Relaxed crystal structures

CdMn31N32 (I4/mmm), relaxed in r2SCAN:
{"group": "I4/mmm", "cell": {"a": 8.458, "c": 16.667}, "sites": [["Cd", "2a", 0, 0, 0], ["Mn", "2b", 0, 0, 0.5], ["Mn", "4c", 0, 0.5, 0], ["Mn", "4d", 0, 0.5, 0.25], ["Mn", "4e", 0, 0, 0.252], ["Mn", "8f", 0.25, 0.25, 0.25], ["Mn", "8h", 0.2503, 0.2503, 0], ["Mn", "16n", 0, 0.2499, 0.3753], ["Mn", "16n", 0, 0.2518, 0.1273], ["N", "4e", 0, 0, 0.1346], ["N", "4e", 0, 0, 0.374], ["N", "8g", 0, 0.5, 0.1248], ["N", "8i", 0.2686, 0, 0], ["N", "8j", 0.2474, 0.5, 0], ["N", "16m", 0.2495, 0.2495, 0.1254], ["N", "16n", 0, 0.2472, 0.2512]]}

Mn31WN32 (I4/mmm), relaxed in r2SCAN:
{"group": "I4/mmm", "cell": {"a": 8.399, "c": 16.907}, "sites": [["Mn", "2a", 0, 0, 0], ["Mn", "4c", 0, 0.5, 0], ["Mn", "4d", 0, 0.5, 0.25], ["Mn", "4e", 0, 0, 0.2507], ["Mn", "8f", 0.25, 0.25, 0.25], ["Mn", "8h", 0.2445, 0.2445, 0], ["Mn", "16n", 0, 0.2495, 0.126], ["Mn", "16n", 0, 0.2529, 0.3736], ["W", "2b", 0, 0, 0.5], ["N", "4e", 0, 0, 0.1247], ["N", "4e", 0, 0, 0.3765], ["N", "8g", 0, 0.5, 0.1278], ["N", "8i", 0.2457, 0, 0], ["N", "8j", 0.2556, 0.5, 0], ["N", "16m", 0.2486, 0.2486, 0.126], ["N", "16n", 0, 0.2529, 0.2496]]}

Mn31NbN32 (I4/mmm), relaxed in r2SCAN:
{"group": "I4/mmm", "cell": {"a": 8.396, "c": 16.916}, "sites": [["Mn", "2a", 0, 0, 0], ["Mn", "4c", 0, 0.5, 0], ["Mn", "4d", 0, 0.5, 0.25], ["Mn", "4e", 0, 0, 0.2505], ["Mn", "8f", 0.25, 0.25, 0.25], ["Mn", "8h", 0.2447, 0.2447, 0], ["Mn", "16n", 0, 0.2493, 0.1261], ["Mn", "16n", 0, 0.2538, 0.3733], ["Nb", "2b", 0, 0, 0.5], ["N", "4e", 0, 0, 0.1256], ["N", "4e", 0, 0, 0.3748], ["N", "8g", 0, 0.5, 0.1276], ["N", "8i", 0.247, 0, 0], ["N", "8j", 0.2492, 0.5, 0], ["N", "16m", 0.2482, 0.2482, 0.1262], ["N", "16n", 0, 0.2525, 0.2497]]}

NiMn31N32 (I4/mmm), relaxed in r2SCAN:
{"group": "I4/mmm", "cell": {"a": 8.349, "c": 16.824}, "sites": [["Ni", "2a", 0, 0, 0], ["Mn", "2b", 0, 0, 0.5], ["Mn", "4c", 0, 0.5, 0], ["Mn", "4d", 0, 0.5, 0.25], ["Mn", "4e", 0, 0, 0.2506], ["Mn", "8f", 0.25, 0.25, 0.25], ["Mn", "8h", 0.2497, 0.2497, 0], ["Mn", "16n", 0, 0.2485, 0.1244], ["Mn", "16n", 0, 0.2506, 0.3751], ["N", "4e", 0, 0, 0.126], ["N", "4e", 0, 0, 0.3732], ["N", "8g", 0, 0.5, 0.1245], ["N", "8i", 0.2544, 0, 0], ["N", "8j", 0.2485, 0.5, 0], ["N", "16m", 0.2494, 0.2494, 0.1246], ["N", "16n", 0, 0.2497, 0.2499]]}

Mn31VN32 (I4/mmm), relaxed in r2SCAN:
{"group": "I4/mmm", "cell": {"a": 8.354, "c": 16.825}, "sites": [["Mn", "2a", 0, 0, 0], ["Mn", "4c", 0, 0.5, 0], ["Mn", "4d", 0, 0.5, 0.25], ["Mn", "4e", 0, 0, 0.2494], ["Mn", "8f", 0.25, 0.25, 0.25], ["Mn", "8h", 0.251, 0.251, 0], ["Mn", "16n", 0, 0.2504, 0.1248], ["Mn", "16n", 0, 0.2495, 0.3753], ["V", "2b", 0, 0, 0.5], ["N", "4e", 0, 0, 0.1245], ["N", "4e", 0, 0, 0.3757], ["N", "8g", 0, 0.5, 0.1263], ["N", "8i", 0.2498, 0, 0], ["N", "8j", 0.2475, 0.5, 0], ["N", "16m", 0.2502, 0.2502, 0.1247], ["N", "16n", 0, 0.2515, 0.2498]]}

Mn31TcN32 (I4/mmm), relaxed in r2SCAN:
{"group": "I4/mmm", "cell": {"a": 8.375, "c": 16.861}, "sites": [["Mn", "2a", 0, 0, 0], ["Mn", "4c", 0, 0.5, 0], ["Mn", "4d", 0, 0.5, 0.25], ["Mn", "4e", 0, 0, 0.2492], ["Mn", "8f", 0.25, 0.25, 0.25], ["Mn", "8h", 0.2498, 0.2498, 0], ["Mn", "16n", 0, 0.2505, 0.1252], ["Mn", "16n", 0, 0.2497, 0.3749], ["Tc", "2b", 0, 0, 0.5], ["N", "4e", 0, 0, 0.1244], ["N", "4e", 0, 0, 0.3729], ["N", "8g", 0, 0.5, 0.1271], ["N", "8i", 0.248, 0, 0], ["N", "8j", 0.2467, 0.5, 0], ["N", "16m", 0.2504, 0.2504, 0.1251], ["N", "16n", 0, 0.2523, 0.2493]]}

Mn31AuN32 (I4/mmm), relaxed in r2SCAN:
{"group": "I4/mmm", "cell": {"a": 8.386, "c": 16.994}, "sites": [["Au", "2a", 0, 0, 0], ["Mn", "2b", 0, 0, 0.5], ["Mn", "4c", 0, 0.5, 0], ["Mn", "4d", 0, 0.5, 0.25], ["Mn", "4e", 0, 0, 0.2546], ["Mn", "8f", 0.25, 0.25, 0.25], ["Mn", "8h", 0.2508, 0.2508, 0], ["Mn", "16n", 0, 0.2488, 0.1262], ["Mn", "16n", 0, 0.2513, 0.3756], ["N", "4e", 0, 0, 0.1412], ["N", "4e", 0, 0, 0.3758], ["N", "8g", 0, 0.5, 0.1245], ["N", "8i", 0.2653, 0, 0], ["N", "8j", 0.2486, 0.5, 0], ["N", "16m", 0.2486, 0.2486, 0.1247], ["N", "16n", 0, 0.2492, 0.252]]}

Mn31InN32 (I4/mmm), relaxed in r2SCAN:
{"group": "I4/mmm", "cell": {"a": 8.403, "c": 16.935}, "sites": [["Mn", "2a", 0, 0, 0], ["Mn", "4c", 0, 0.5, 0], ["Mn", "4d", 0, 0.5, 0.25], ["Mn", "4e", 0, 0, 0.2485], ["Mn", "8f", 0.25, 0.25, 0.25], ["Mn", "8h", 0.2454, 0.2454, 0], ["Mn", "16n", 0, 0.25, 0.1255], ["Mn", "16n", 0, 0.2533, 0.373], ["In", "2b", 0, 0, 0.5], ["N", "4e", 0, 0, 0.1267], ["N", "4e", 0, 0, 0.3692], ["N", "8g", 0, 0.5, 0.126], ["N", "8i", 0.2496, 0, 0], ["N", "8j", 0.2373, 0.5, 0], ["N", "16m", 0.2492, 0.2492, 0.1256], ["N", "16n", 0, 0.2509, 0.2494]]}

AgMn31N32 (I4/mmm), relaxed in r2SCAN:
{"group": "I4/mmm", "cell": {"a": 8.449, "c": 16.661}, "sites": [["Ag", "2a", 0, 0, 0], ["Mn", "2b", 0, 0, 0.5], ["Mn", "4c", 0, 0.5, 0], ["Mn", "4d", 0, 0.5, 0.25], ["Mn", "4e", 0, 0, 0.253], ["Mn", "8f", 0.25, 0.25, 0.25], ["Mn", "8h", 0.2476, 0.2476, 0], ["Mn", "16n", 0, 0.2497, 0.1261], ["Mn", "16n", 0, 0.2507, 0.3758], ["N", "4e", 0, 0, 0.1368], ["N", "4e", 0, 0, 0.3759], ["N", "8g", 0, 0.5, 0.1247], ["N", "8i", 0.2703, 0, 0], ["N", "8j", 0.2488, 0.5, 0], ["N", "16m", 0.2483, 0.2483, 0.1249], ["N", "16n", 0, 0.2471, 0.2514]]}

Mn31MoN32 (I4/mmm), relaxed in r2SCAN:
{"group": "I4/mmm", "cell": {"a": 8.375, "c": 16.846}, "sites": [["Mn", "2a", 0, 0, 0], ["Mn", "4c", 0, 0.5, 0], ["Mn", "4d", 0, 0.5, 0.25], ["Mn", "4e", 0, 0, 0.2491], ["Mn", "8f", 0.25, 0.25, 0.25], ["Mn", "8h", 0.2498, 0.2498, 0], ["Mn", "16n", 0, 0.2498, 0.3751], ["Mn", "16n", 0, 0.2505, 0.1251], ["Mo", "2b", 0, 0, 0.5], ["N", "4e", 0, 0, 0.1249], ["N", "4e", 0, 0, 0.3727], ["N", "8g", 0, 0.5, 0.127], ["N", "8i", 0.2481, 0, 0], ["N", "8j", 0.2441, 0.5, 0], ["N", "16m", 0.2499, 0.2499, 0.3751], ["N", "16n", 0, 0.2523, 0.2494]]}

CuMn31N32 (I4/mmm), relaxed in r2SCAN:
{"group": "I4/mmm", "cell": {"a": 8.406, "c": 16.597}, "sites": [["Cu", "2a", 0, 0, 0], ["Mn", "2b", 0, 0, 0.5], ["Mn", "4c", 0, 0.5, 0], ["Mn", "4d", 0, 0.5, 0.25], ["Mn", "4e", 0, 0, 0.2502], ["Mn", "8f", 0.25, 0.25, 0.25], ["Mn", "8h", 0.2462, 0.2462, 0], ["Mn", "16n", 0, 0.2488, 0.1249], ["Mn", "16n", 0, 0.2504, 0.3754], ["N", "4e", 0, 0, 0.1287], ["N", "4e", 0, 0, 0.3746], ["N", "8g", 0, 0.5, 0.1246], ["N", "8i", 0.2609, 0, 0], ["N", "8j", 0.2479, 0.5, 0], ["N", "16m", 0.2485, 0.2485, 0.1249], ["N", "16n", 0, 0.2478, 0.2503]]}

Mn31CrN32 (I4/mmm), relaxed in r2SCAN:
{"group": "I4/mmm", "cell": {"a": 8.358, "c": 16.838}, "sites": [["Mn", "2a", 0, 0, 0], ["Mn", "4c", 0, 0.5, 0], ["Mn", "4d", 0, 0.5, 0.25], ["Mn", "4e", 0, 0, 0.2495], ["Mn", "8f", 0.25, 0.25, 0.25], ["Mn", "8h", 0.2508, 0.2508, 0], ["Mn", "16n", 0, 0.2494, 0.3752], ["Mn", "16n", 0, 0.2503, 0.1248], ["Cr", "2b", 0, 0, 0.5], ["N", "4e", 0, 0, 0.1242], ["N", "4e", 0, 0, 0.376], ["N", "8g", 0, 0.5, 0.1264], ["N", "8i", 0.2485, 0, 0], ["N", "8j", 0.2505, 0.5, 0], ["N", "16m", 0.2496, 0.2496, 0.3753], ["N", "16n", 0, 0.2517, 0.2499]]}
